Relaxed surfaces of CsGa3Pt4 (P4/mmm)

Miller indices refer to the conventional cell with roughly a = 4.1 Å, c = 10.6 Å. A slab's termination, or an adsorbate's site, needn't be the most stable one. Unless it was free, the lattice is the bulk crystal's, which may come from another functional.

A (001) slab (2 Cs, 6 Ga and 8 Pt atoms), relaxed in r2SCAN+rVV10 with the first 8 atoms held:
16
Lattice="4.0861 0 0 0 4.0861 0 0 0 34.5409" pbc="T T F"
Ga 0 0 13.287
Pt 2.043 0 14.777
Pt 0 2.043 14.777
Ga 2.043 2.043 16.158
Cs 0 0 18.383
Ga 2.043 2.043 20.608
Pt 2.043 0 21.989
Pt 0 2.043 21.989
Cs 0 0 8.332
Ga 2.043 2.043 10.388
Pt 2.043 0 11.791
Pt 0 2.043 11.791
Ga 0 0 23.477
Pt 2.043 0 24.96
Pt 0 2.043 24.96
Ga 2.043 2.043 26.324
